Relaxed structures from a DFT study of CHCHCHCC adsorbed on Ni/Si-terminated NiSi(111)

They can include metastable forms and reference structures, such as a clean host or a free molecule. Learned potentials proposed many of the starting structures, and made any amorphous part.

A slab (C5H3Ni42Si48), relaxed in rev-vdW-DF2 with the first 51 atoms held:
98
Lattice="12.2077 0 0 -3.6401 9.4845 0 0 0 25" pbc="T T F"
Si 10.925 0.632 6
Si 5.643 3.794 6
Si 0.36 6.955 6
Ni 10.224 2.833 6.214
Ni 4.942 5.995 6.214
Ni -0.341 9.156 6.214
Si 5.426 0.475 6.349
Si 0.144 3.637 6.349
Si 7.069 6.798 6.349
Si 1.746 1.488 6.425
Si 8.671 4.65 6.425
Si 3.389 7.811 6.425
Ni 3.874 2.291 6.56
Ni -1.409 5.453 6.56
Ni 5.516 8.614 6.56
Si 8.455 1.331 6.774
Si 3.172 4.492 6.774
Si -2.11 7.654 6.774
Ni 6.365 2.25 7.511
Ni 1.083 5.412 7.511
Ni 8.008 8.573 7.511
Ni -0.119 1.743 7.78
Ni 6.806 4.905 7.78
Ni 1.523 8.066 7.78
Si 9.998 2.662 8.517
Si 4.716 5.824 8.517
Si -0.567 8.985 8.517
Ni 2.372 1.702 8.731
Ni 9.297 4.863 8.731
Ni 4.015 8.025 8.731
Si 6.102 0.357 8.942
Si 4.499 2.505 8.866
Si 0.82 3.518 8.942
Si -0.783 5.667 8.866
Si 7.745 6.68 8.942
Si 6.142 8.828 8.866
Ni 8.229 1.16 9.077
Ni 2.947 4.321 9.077
Ni -2.336 7.483 9.077
Si 0.603 0.2 9.291
Si 7.528 3.361 9.291
Si 2.246 6.522 9.291
Ni 10.721 1.119 10.028
Ni 5.438 4.28 10.028
Ni 0.156 7.441 10.028
Ni 4.236 0.612 10.296
Ni -1.046 3.773 10.296
Ni 5.879 6.934 10.296
Si 2.147 1.531 11.033
Si 9.072 4.692 11.033
Si 3.789 7.854 11.033
Ni 1.42 3.721 11.241
Ni 8.371 6.889 11.237
Ni 6.691 0.563 11.345
Si 8.861 1.344 11.401
Si 5.159 2.387 11.429
Si 3.545 4.503 11.373
Si -1.697 7.682 11.418
Ni 7.314 3.162 11.548
Si -0.101 5.539 11.486
Si 6.818 8.689 11.501
Ni 0.378 0.005 11.596
Ni 2.034 6.364 11.611
Si -0.339 2.223 11.804
Si 6.652 5.383 11.791
Si 1.29 8.556 11.82
Ni 4.546 6.236 12.402
Ni 9.733 3.136 12.607
Ni -0.826 9.472 12.636
Ni 3.267 2.644 12.79
Ni 4.881 8.879 12.785
Ni -1.974 5.766 12.855
Ni 5.712 2.674 13.648
Si 1.247 3.358 13.634
Si 8.186 6.639 13.627
Ni 0.506 5.667 13.713
Si 6.856 0.771 13.848
Ni 7.284 8.813 13.77
Si 7.844 3.454 13.891
Si 0.863 0.063 13.976
Si 9.447 1.196 13.985
Ni -0.568 1.866 13.997
Si 4.215 4.413 13.992
Ni 6.365 5.171 14.005
Si 2.702 6.218 13.979
Si -1.068 7.529 14.004
Ni 1.086 8.224 14.035
Si 4.132 1.083 14.205
Si -1.057 4.099 14.256
Si 5.616 7.298 14.385
C 3.793 7.703 14.535
C 2.899 8.778 14.961
C 1.925 8.523 15.981
C 4.081 1.05 16.059
H 2.086 7.591 16.541
C 4.75 0.038 16.668
H 3.574 1.811 16.661
H 1.057 9.411 17.759

A slab (C5H3Ni42Si48), relaxed in rev-vdW-DF2 with the first 51 atoms held:
98
Lattice="12.2077 0 0 -3.6401 9.4845 0 0 0 25" pbc="T T F"
Si 10.925 0.632 6
Si 5.643 3.794 6
Si 0.36 6.955 6
Ni 10.224 2.833 6.214
Ni 4.942 5.995 6.214
Ni -0.341 9.156 6.214
Si 5.426 0.475 6.349
Si 0.144 3.637 6.349
Si 7.069 6.798 6.349
Si 1.746 1.488 6.425
Si 8.671 4.65 6.425
Si 3.389 7.811 6.425
Ni 3.874 2.291 6.56
Ni -1.409 5.453 6.56
Ni 5.516 8.614 6.56
Si 8.455 1.331 6.774
Si 3.172 4.492 6.774
Si -2.11 7.654 6.774
Ni 6.365 2.25 7.511
Ni 1.083 5.412 7.511
Ni 8.008 8.573 7.511
Ni -0.119 1.743 7.78
Ni 6.806 4.905 7.78
Ni 1.523 8.066 7.78
Si 9.998 2.662 8.517
Si 4.716 5.824 8.517
Si -0.567 8.985 8.517
Ni 2.372 1.702 8.731
Ni 9.297 4.863 8.731
Ni 4.015 8.025 8.731
Si 6.102 0.357 8.942
Si 4.499 2.505 8.866
Si 0.82 3.518 8.942
Si -0.783 5.667 8.866
Si 7.745 6.68 8.942
Si 6.142 8.828 8.866
Ni 8.229 1.16 9.077
Ni 2.947 4.321 9.077
Ni -2.336 7.483 9.077
Si 0.603 0.2 9.291
Si 7.528 3.361 9.291
Si 2.246 6.522 9.291
Ni 10.721 1.119 10.028
Ni 5.438 4.28 10.028
Ni 0.156 7.441 10.028
Ni 4.236 0.612 10.296
Ni -1.046 3.773 10.296
Ni 5.879 6.934 10.296
Si 2.147 1.531 11.033
Si 9.072 4.692 11.033
Si 3.789 7.854 11.033
Ni 6.716 0.541 11.218
Ni 8.378 6.882 11.211
Si 8.851 1.309 11.416
Ni 1.411 3.733 11.359
Si 3.553 4.507 11.416
Si -1.701 7.664 11.399
Si 5.175 2.369 11.472
Si -0.093 5.541 11.525
Si 6.808 8.678 11.507
Ni 0.376 0.007 11.583
Ni 7.312 3.16 11.577
Ni 2.027 6.352 11.623
Si -0.333 2.205 11.764
Si 6.646 5.387 11.771
Si 1.299 8.559 11.781
Ni 9.742 3.099 12.543
Ni 4.541 6.3 12.478
Ni -0.815 9.45 12.535
Ni 3.282 2.588 12.815
Ni -2.003 5.793 12.831
Ni 4.894 8.908 12.885
Si 6.516 0.343 13.602
Si 8.193 6.607 13.622
Ni 5.713 2.536 13.718
Ni 7.34 8.817 13.736
Ni 0.434 5.728 13.83
Ni -0.533 1.814 13.937
Si 1.315 3.202 13.902
Si 2.778 6.831 13.904
Si 0.91 0.024 13.955
Si 9.464 1.209 14.021
Si 7.853 3.192 13.958
Si 4.283 4.364 13.968
Ni 6.453 5.02 13.959
Si -1.092 7.576 14.015
Ni 1.081 8.296 13.974
Si -1.215 4.07 14.158
Si 4.126 0.984 14.261
Si 5.826 7.194 14.262
C 2.937 5.231 14.866
C 1.656 4.662 15.133
C -1.387 4.053 15.995
C 0.742 5.343 16.004
H 10.022 3.552 16.549
H 1.198 6.18 16.546
C -0.439 4.784 16.637
H -0.534 4.995 17.711

A slab (C5H3Ni42Si48), relaxed in rev-vdW-DF2 with the first 51 atoms held:
98
Lattice="12.2077 0 0 -3.6401 9.4845 0 0 0 25" pbc="T T F"
Si 10.925 0.632 6
Si 5.643 3.794 6
Si 0.36 6.955 6
Ni 10.224 2.833 6.214
Ni 4.942 5.995 6.214
Ni -0.341 9.156 6.214
Si 5.426 0.475 6.349
Si 0.144 3.637 6.349
Si 7.069 6.798 6.349
Si 1.746 1.488 6.425
Si 8.671 4.65 6.425
Si 3.389 7.811 6.425
Ni 3.874 2.291 6.56
Ni -1.409 5.453 6.56
Ni 5.516 8.614 6.56
Si 8.455 1.331 6.774
Si 3.172 4.492 6.774
Si -2.11 7.654 6.774
Ni 6.365 2.25 7.511
Ni 1.083 5.412 7.511
Ni 8.008 8.573 7.511
Ni -0.119 1.743 7.78
Ni 6.806 4.905 7.78
Ni 1.523 8.066 7.78
Si 9.998 2.662 8.517
Si 4.716 5.824 8.517
Si -0.567 8.985 8.517
Ni 2.372 1.702 8.731
Ni 9.297 4.863 8.731
Ni 4.015 8.025 8.731
Si 6.102 0.357 8.942
Si 4.499 2.505 8.866
Si 0.82 3.518 8.942
Si -0.783 5.667 8.866
Si 7.745 6.68 8.942
Si 6.142 8.828 8.866
Ni 8.229 1.16 9.077
Ni 2.947 4.321 9.077
Ni -2.336 7.483 9.077
Si 0.603 0.2 9.291
Si 7.528 3.361 9.291
Si 2.246 6.522 9.291
Ni 10.721 1.119 10.028
Ni 5.438 4.28 10.028
Ni 0.156 7.441 10.028
Ni 4.236 0.612 10.296
Ni -1.046 3.773 10.296
Ni 5.879 6.934 10.296
Si 2.147 1.531 11.033
Si 9.072 4.692 11.033
Si 3.789 7.854 11.033
Ni 6.725 0.538 11.216
Ni 8.37 6.877 11.209
Si 8.859 1.337 11.411
Ni 1.405 3.729 11.383
Si 3.56 4.51 11.401
Si -1.698 7.643 11.428
Si 5.2 2.368 11.455
Si -0.098 5.55 11.482
Si 6.807 8.679 11.495
Ni 7.318 3.164 11.582
Ni 2.044 6.354 11.595
Ni -3.258 9.473 11.562
Si -0.36 2.194 11.824
Si 6.637 5.391 11.784
Si 1.298 8.556 11.781
Ni 4.529 6.317 12.506
Ni -0.824 9.444 12.537
Ni 9.745 3.135 12.57
Ni 3.309 2.549 12.759
Ni -1.975 5.794 12.881
Ni 4.902 8.931 12.863
Si 6.514 0.348 13.598
Si 8.179 6.594 13.615
Ni 5.688 2.543 13.722
Ni 0.722 5.466 13.659
Ni 7.336 8.814 13.722
Si 1.342 3.061 13.826
Si 4.19 4.377 13.901
Si 2.762 6.839 13.942
Si 0.894 0.047 13.951
Si 9.446 1.22 13.997
Si 7.826 3.218 13.96
Ni 6.392 5.033 13.972
Ni 1.06 8.282 13.969
Ni -0.572 1.829 14.056
Si -1.082 7.566 14.063
Si -1.128 4.125 14.166
Si 4.119 0.973 14.255
Si 5.803 7.217 14.278
C 2.7 5.175 14.774
C 1.596 4.432 15.254
C -1.177 3.432 15.865
H 10.099 2.987 16.228
C 1.029 4.326 16.543
C -0.203 3.743 16.828
H 1.655 4.66 17.377
H -0.434 3.548 17.88

A slab (C5H3Ni42Si48), relaxed in rev-vdW-DF2 with the first 51 atoms held:
98
Lattice="12.2077 0 0 -3.6401 9.4845 0 0 0 25" pbc="T T F"
Si 10.925 0.632 6
Si 5.643 3.794 6
Si 0.36 6.955 6
Ni 10.224 2.833 6.214
Ni 4.942 5.995 6.214
Ni -0.341 9.156 6.214
Si 5.426 0.475 6.349
Si 0.144 3.637 6.349
Si 7.069 6.798 6.349
Si 1.746 1.488 6.425
Si 8.671 4.65 6.425
Si 3.389 7.811 6.425
Ni 3.874 2.291 6.56
Ni -1.409 5.453 6.56
Ni 5.516 8.614 6.56
Si 8.455 1.331 6.774
Si 3.172 4.492 6.774
Si -2.11 7.654 6.774
Ni 6.365 2.25 7.511
Ni 1.083 5.412 7.511
Ni 8.008 8.573 7.511
Ni -0.119 1.743 7.78
Ni 6.806 4.905 7.78
Ni 1.523 8.066 7.78
Si 9.998 2.662 8.517
Si 4.716 5.824 8.517
Si -0.567 8.985 8.517
Ni 2.372 1.702 8.731
Ni 9.297 4.863 8.731
Ni 4.015 8.025 8.731
Si 6.102 0.357 8.942
Si 4.499 2.505 8.866
Si 0.82 3.518 8.942
Si -0.783 5.667 8.866
Si 7.745 6.68 8.942
Si 6.142 8.828 8.866
Ni 8.229 1.16 9.077
Ni 2.947 4.321 9.077
Ni -2.336 7.483 9.077
Si 0.603 0.2 9.291
Si 7.528 3.361 9.291
Si 2.246 6.522 9.291
Ni 10.721 1.119 10.028
Ni 5.438 4.28 10.028
Ni 0.156 7.441 10.028
Ni 4.236 0.612 10.296
Ni -1.046 3.773 10.296
Ni 5.879 6.934 10.296
Si 2.147 1.531 11.033
Si 9.072 4.692 11.033
Si 3.789 7.854 11.033
Ni 6.726 0.538 11.218
Ni 8.367 6.875 11.211
Ni 1.414 3.733 11.32
Si 8.865 1.342 11.432
Si 3.564 4.512 11.404
Si -1.695 7.636 11.447
Si 5.192 2.365 11.473
Si -0.101 5.55 11.513
Si 6.795 8.677 11.504
Ni 7.32 3.157 11.586
Ni 2.042 6.353 11.6
Ni -3.267 9.47 11.562
Si -0.373 2.193 11.767
Si 6.644 5.384 11.786
Si 1.287 8.558 11.779
Ni 4.547 6.303 12.475
Ni -0.83 9.462 12.541
Ni 9.75 3.145 12.621
Ni 3.306 2.585 12.795
Ni -1.969 5.784 12.899
Ni 4.88 8.918 12.886
Si 6.506 0.384 13.591
Si 1.256 3.032 13.633
Si 8.178 6.58 13.616
Ni 5.674 2.565 13.745
Ni 0.869 5.341 13.693
Ni 7.314 8.794 13.731
Si 2.818 6.963 13.856
Si -2.763 9.476 13.948
Si 9.424 1.217 14.026
Ni -0.583 1.77 13.95
Si 7.814 3.241 13.967
Si 4.161 4.41 13.965
Ni 6.374 5.036 13.981
Ni 1.049 8.321 13.966
Si -1.095 7.584 14.094
Si -1.057 4.129 14.228
Si 4.1 0.99 14.27
Si 5.796 7.203 14.304
C 2.727 5.362 14.825
C 1.597 4.93 15.481
C -1.231 3.845 16.04
H 10.028 3.443 16.415
C 1.092 4.542 16.68
C -0.233 4.064 16.952
H 1.777 4.604 17.534
H -0.432 3.831 18.004
